Relaxed crystal structures

Ag2BaGeS4 (I-42m), relaxed in PBE:
{"group": "I-42m", "cell": {"a": 6.845, "c": 8.282}, "sites": [["Ag", "4d", 0, 0.5, 0.25], ["Ba", "2a", 0, 0, 0], ["Ge", "2b", 0, 0, 0.5], ["S", "8i", 0.1897, 0.1897, 0.344]]}

AgScP2S6 (P-31c), relaxed in PBE:
{"group": "P-31c", "cell": {"a": 6.222, "c": 15.044}, "sites": [["Ag", "2d", "2/3", "1/3", 0.25], ["Sc", "2a", 0, 0, 0.25], ["P", "4f", "1/3", "2/3", 0.176], ["S", "12i", 0.3041, 0.3372, 0.1383]]}

AgZnPS4 (I-4), relaxed in PBE:
{"group": "I-4", "cell": {"a": 5.504, "c": 9.858}, "sites": [["Ag", "2a", 0, 0, 0], ["P", "2b", 0, 0, 0.5], ["Zn", "2d", 0, 0.5, 0.75], ["S", "8g", 0.2777, 0.2981, 0.1281]]}

AgAlSi2S6 (I-42d), relaxed in PBE:
{"group": "I-42d", "cell": {"a": 5.717, "c": 27.844}, "sites": [["Ag", "4a", 0, 0, 0], ["Al", "4b", 0, 0, 0.5], ["Si", "8c", 0, 0, 0.1638], ["S", "16e", 0.2492, 0.2926, 0.0473], ["S", "8d", 0.7875, 0.25, 0.125]]}

AgAlSi2S6 (P-4n2), relaxed in PBE:
{"group": "P-4n2", "cell": {"a": 5.637, "c": 15.405}, "sites": [["Ag", "2a", 0, 0, 0], ["Al", "2b", 0, 0, 0.5], ["Si", "4h", 0, 0.5, 0.1602], ["S", "8i", 0.2469, 0.287, 0.0869], ["S", "4g", 0.2066, 0.7066, 0.25]]}

AgAlSi2S6 (P42/m), relaxed in PBE:
{"group": "P4_2/m", "cell": {"a": 5.675, "c": 15.318}, "sites": [["Ag", "2e", 0, 0, 0.25], ["Al", "2f", 0.5, 0.5, 0.25], ["Si", "4i", 0, 0.5, 0.4101], ["S", "8k", 0.248, 0.2908, 0.3369], ["S", "4j", 0.1782, 0.7297, 0.5]]}

AgAlSi2S6 (Cc), relaxed in PBE:
{"group": "Cc", "cell": {"a": 7.353, "b": 11.311, "c": 12.046, "beta": 107.02}, "sites": [["Ag", "4a", 0.566, 0.063, 0.112], ["Al", "4a", 0.1083, 0.8733, 0.0291], ["Si", "4a", 0.2364, -0.0001, 0.3005], ["Si", "4a", 0.9705, 0.7531, 0.7579], ["S", "4a", 0.9989, 0.9193, 0.1817], ["S", "4a", 0.8479, 0.8237, 0.8812], ["S", "4a", 0.2329, 0.0405, 0.9742], ["S", "4a", 0.3007, 0.7101, 0.0823], ["S", "4a", 0.513, 0.9393, 0.2841], ["S", "4a", 0.2595, 0.811, 0.7778]]}

SiS2 (Fdd2), relaxed in PBE:
{"group": "Fdd2", "cell": {"a": 10.667, "b": 22.196, "c": 8.144}, "sites": [["Si", "8a", 0, 0, 0], ["Si", "16b", 0.1416, 0.1359, 0.0204], ["S", "16b", 0.0468, 0.0709, 0.171], ["S", "16b", 0.1615, -0.0263, -0.1412], ["S", "16b", 0.0919, 0.1285, -0.2362]]}
